Relaxed structures: BaPtGaSn2

In BaPtGaSn2, every Pt atom was replaced by Cu, Ag or Au. Each began in the structure of BaPtGaSn2, and the atoms and the lattice relaxed within its symmetry.

BaPtGaSn2 (I4mm), relaxed in optB86b-vdW (VASP):
{"group": "I4mm", "cell": {"a": 4.783, "c": 10.99}, "sites": [["Ba", "2a", 0, 0, 0.9997], ["Ga", "2a", 0, 0, 0.4131], ["Pt", "2a", 0, 0, 0.6384], ["Sn", "4b", 0, 0.5, 0.2537]]}

BaPtGaSn2 (I4mm), relaxed in MS-B86bl (VASP):
{"group": "I4mm", "cell": {"a": 4.786, "c": 11.008}, "sites": [["Ba", "2a", 0, 0, 0.999], ["Ga", "2a", 0, 0, 0.4146], ["Pt", "2a", 0, 0, 0.6396], ["Sn", "4b", 0, 0.5, 0.2528]]}

BaPtGaSn2 (I4mm), relaxed in r2SCAN+SOC (our DFT code):
{"group": "I4mm", "cell": {"a": 4.787, "c": 10.991}, "sites": [["Ba", "2a", 0, 0, 0.999], ["Ga", "2a", 0, 0, 0.4141], ["Pt", "2a", 0, 0, 0.6394], ["Sn", "4b", 0, 0.5, 0.2531]]}

BaPtGaSn2 (I4mm), relaxed in HISS (our DFT code):
{"group": "I4mm", "cell": {"a": 4.757, "c": 10.995}, "sites": [["Ba", "2a", 0, 0, 0.9978], ["Ga", "2a", 0, 0, 0.415], ["Pt", "2a", 0, 0, 0.6402], ["Sn", "4b", 0, 0.5, 0.2529]]}

BaPtGaSn2 (I4mm), relaxed in WC (SIESTA):
{"group": "I4mm", "cell": {"a": 4.774, "c": 10.949}, "sites": [["Ba", "2a", 0, 0, 0.9999], ["Ga", "2a", 0, 0, 0.413], ["Pt", "2a", 0, 0, 0.6383], ["Sn", "4b", 0, 0.5, 0.2538]]}

BaCuGaSn2 (I4mm), relaxed in PBEsol (our DFT code):
{"group": "I4mm", "cell": {"a": 4.69, "c": 10.885}, "sites": [["Ba", "2a", 0, 0, 0.004], ["Cu", "2a", 0, 0, 0.6353], ["Ga", "2a", 0, 0, 0.4119], ["Sn", "4b", 0, 0.5, 0.2538]]}

BaCuGaSn2 (I4mm), relaxed in optB86b-vdW (VASP):
{"group": "I4mm", "cell": {"a": 4.734, "c": 11.002}, "sites": [["Ba", "2a", 0, 0, 0.0047], ["Cu", "2a", 0, 0, 0.6344], ["Ga", "2a", 0, 0, 0.4116], ["Sn", "4b", 0, 0.5, 0.254]]}

BaCuGaSn2 (I4mm), relaxed in r2SCAN+SOC (our DFT code):
{"group": "I4mm", "cell": {"a": 4.73, "c": 11.059}, "sites": [["Ba", "2a", 0, 0, 0.005], ["Cu", "2a", 0, 0, 0.6343], ["Ga", "2a", 0, 0, 0.4108], ["Sn", "4b", 0, 0.5, 0.2543]]}

BaCuGaSn2 (I4mm), relaxed in HSE06 (our DFT code):
{"group": "I4mm", "cell": {"a": 4.675, "c": 11.39}, "sites": [["Ba", "2a", 0, 0, 0.0077], ["Cu", "2a", 0, 0, 0.6296], ["Ga", "2a", 0, 0, 0.4106], ["Sn", "4b", 0, 0.5, 0.2554]]}

BaCuGaSn2 (I4mm), relaxed in HISS (our DFT code):
{"group": "I4mm", "cell": {"a": 4.643, "c": 11.44}, "sites": [["Ba", "2a", 0, 0, 0.0088], ["Cu", "2a", 0, 0, 0.6278], ["Ga", "2a", 0, 0, 0.4099], ["Sn", "4b", 0, 0.5, 0.2561]]}

BaCuGaSn2 (I4mm), relaxed in WC (SIESTA):
{"group": "I4mm", "cell": {"a": 4.718, "c": 10.904}, "sites": [["Ba", "2a", 0, 0, 0.0034], ["Cu", "2a", 0, 0, 0.6355], ["Ga", "2a", 0, 0, 0.4129], ["Sn", "4b", 0, 0.5, 0.2534]]}

BaAgGaSn2 (I4mm), relaxed in PBEsol (our DFT code):
{"group": "I4mm", "cell": {"a": 4.76, "c": 11.354}, "sites": [["Ag", "2a", 0, 0, 0.6275], ["Ba", "2a", 0, 0, 0.0073], ["Ga", "2a", 0, 0, 0.4033], ["Sn", "4b", 0, 0.5, 0.2603]]}

BaAgGaSn2 (I4mm), relaxed in optB86b-vdW (VASP):
{"group": "I4mm", "cell": {"a": 4.794, "c": 11.488}, "sites": [["Ag", "2a", 0, 0, 0.6265], ["Ba", "2a", 0, 0, 0.0081], ["Ga", "2a", 0, 0, 0.4034], ["Sn", "4b", 0, 0.5, 0.2604]]}

BaAgGaSn2 (I4mm), relaxed in r2SCAN+SOC (our DFT code):
{"group": "I4mm", "cell": {"a": 4.804, "c": 11.534}, "sites": [["Ag", "2a", 0, 0, 0.6261], ["Ba", "2a", 0, 0, 0.0088], ["Ga", "2a", 0, 0, 0.4021], ["Sn", "4b", 0, 0.5, 0.2608]]}

BaAgGaSn2 (I4mm), relaxed in HSE06 (our DFT code):
{"group": "I4mm", "cell": {"a": 4.729, "c": 11.922}, "sites": [["Ag", "2a", 0, 0, 0.622], ["Ba", "2a", 0, 0, 0.0099], ["Ga", "2a", 0, 0, 0.4042], ["Sn", "4b", 0, 0.5, 0.2613]]}

BaAgGaSn2 (I4mm), relaxed in HISS (our DFT code):
{"group": "I4mm", "cell": {"a": 4.711, "c": 11.909}, "sites": [["Ag", "2a", 0, 0, 0.6215], ["Ba", "2a", 0, 0, 0.0102], ["Ga", "2a", 0, 0, 0.4034], ["Sn", "4b", 0, 0.5, 0.2617]]}

BaAgGaSn2 (I4mm), relaxed in WC (SIESTA):
{"group": "I4mm", "cell": {"a": 4.776, "c": 11.43}, "sites": [["Ag", "2a", 0, 0, 0.6263], ["Ba", "2a", 0, 0, 0.0082], ["Ga", "2a", 0, 0, 0.4037], ["Sn", "4b", 0, 0.5, 0.2602]]}

BaAuGaSn2 (I4mm), relaxed in PBEsol (our DFT code):
{"group": "I4mm", "cell": {"a": 4.783, "c": 11.146}, "sites": [["Au", "2a", 0, 0, 0.6294], ["Ba", "2a", 0, 0, 0.0063], ["Ga", "2a", 0, 0, 0.4037], ["Sn", "4b", 0, 0.5, 0.2596]]}

BaAuGaSn2 (I4mm), relaxed in optB86b-vdW (VASP):
{"group": "I4mm", "cell": {"a": 4.815, "c": 11.278}, "sites": [["Au", "2a", 0, 0, 0.628], ["Ba", "2a", 0, 0, 0.0076], ["Ga", "2a", 0, 0, 0.4035], ["Sn", "4b", 0, 0.5, 0.2598]]}

BaAuGaSn2 (I4mm), relaxed in MS-B86bl (VASP):
{"group": "I4mm", "cell": {"a": 4.828, "c": 11.254}, "sites": [["Au", "2a", 0, 0, 0.6304], ["Ba", "2a", 0, 0, 0.0058], ["Ga", "2a", 0, 0, 0.4048], ["Sn", "4b", 0, 0.5, 0.2588]]}

BaAuGaSn2 (I4mm), relaxed in r2SCAN+SOC (our DFT code):
{"group": "I4mm", "cell": {"a": 4.823, "c": 11.236}, "sites": [["Au", "2a", 0, 0, 0.6293], ["Ba", "2a", 0, 0, 0.007], ["Ga", "2a", 0, 0, 0.4035], ["Sn", "4b", 0, 0.5, 0.2595]]}

BaAuGaSn2 (I4mm), relaxed in HSE06 (our DFT code):
{"group": "I4mm", "cell": {"a": 4.767, "c": 11.532}, "sites": [["Au", "2a", 0, 0, 0.6263], ["Ba", "2a", 0, 0, 0.0079], ["Ga", "2a", 0, 0, 0.4055], ["Sn", "4b", 0, 0.5, 0.2595]]}

BaAuGaSn2 (I4mm), relaxed in HISS (our DFT code):
{"group": "I4mm", "cell": {"a": 4.743, "c": 11.52}, "sites": [["Au", "2a", 0, 0, 0.6259], ["Ba", "2a", 0, 0, 0.0079], ["Ga", "2a", 0, 0, 0.4054], ["Sn", "4b", 0, 0.5, 0.2597]]}

BaAuGaSn2 (I4mm), relaxed in WC (SIESTA):
{"group": "I4mm", "cell": {"a": 4.807, "c": 11.194}, "sites": [["Au", "2a", 0, 0, 0.6288], ["Ba", "2a", 0, 0, 0.0067], ["Ga", "2a", 0, 0, 0.4038], ["Sn", "4b", 0, 0.5, 0.2597]]}

BaCuGaSn2 (I4mm), held on the lattice of BaPtGaSn2, relaxed in r2SCAN (our DFT code):
{"group": "I4mm", "cell": {"a": 4.79, "c": 11.001}, "sites": [["Ba", "2a", 0, 0, 0.0045], ["Cu", "2a", 0, 0, 0.6359], ["Ga", "2a", 0, 0, 0.4105], ["Sn", "4b", 0, 0.5, 0.2539]]}

BaCuGaSn2 (I4mm), held on the lattice of BaPtGaSn2, relaxed in PBEsol (our DFT code):
{"group": "I4mm", "cell": {"a": 4.745, "c": 10.911}, "sites": [["Ba", "2a", 0, 0, 0.0037], ["Cu", "2a", 0, 0, 0.6363], ["Ga", "2a", 0, 0, 0.4118], ["Sn", "4b", 0, 0.5, 0.2535]]}

BaCuGaSn2 (I4mm), held on the lattice of BaPtGaSn2, relaxed in optB86b-vdW (VASP):
{"group": "I4mm", "cell": {"a": 4.783, "c": 10.989}, "sites": [["Ba", "2a", 0, 0, 0.0044], ["Cu", "2a", 0, 0, 0.6354], ["Ga", "2a", 0, 0, 0.4115], ["Sn", "4b", 0, 0.5, 0.2537]]}

BaCuGaSn2 (I4mm), held on the lattice of BaPtGaSn2, relaxed in r2SCAN+SOC (our DFT code):
{"group": "I4mm", "cell": {"a": 4.786, "c": 10.991}, "sites": [["Ba", "2a", 0, 0, 0.0045], ["Cu", "2a", 0, 0, 0.6358], ["Ga", "2a", 0, 0, 0.4105], ["Sn", "4b", 0, 0.5, 0.2539]]}

BaCuGaSn2 (I4mm), held on the lattice of BaPtGaSn2, relaxed in HSE06 (our DFT code):
{"group": "I4mm", "cell": {"a": 4.778, "c": 11.018}, "sites": [["Ba", "2a", 0, 0, 0.0052], ["Cu", "2a", 0, 0, 0.6348], ["Ga", "2a", 0, 0, 0.4105], ["Sn", "4b", 0, 0.5, 0.2541]]}

BaCuGaSn2 (I4mm), held on the lattice of BaPtGaSn2, relaxed in HISS (our DFT code):
{"group": "I4mm", "cell": {"a": 4.756, "c": 10.996}, "sites": [["Ba", "2a", 0, 0, 0.0059], ["Cu", "2a", 0, 0, 0.634], ["Ga", "2a", 0, 0, 0.4099], ["Sn", "4b", 0, 0.5, 0.2545]]}

BaCuGaSn2 (I4mm), held on the lattice of BaPtGaSn2, relaxed in WC (SIESTA):
{"group": "I4mm", "cell": {"a": 4.774, "c": 10.946}, "sites": [["Ba", "2a", 0, 0, 0.003], ["Cu", "2a", 0, 0, 0.6366], ["Ga", "2a", 0, 0, 0.413], ["Sn", "4b", 0, 0.5, 0.253]]}
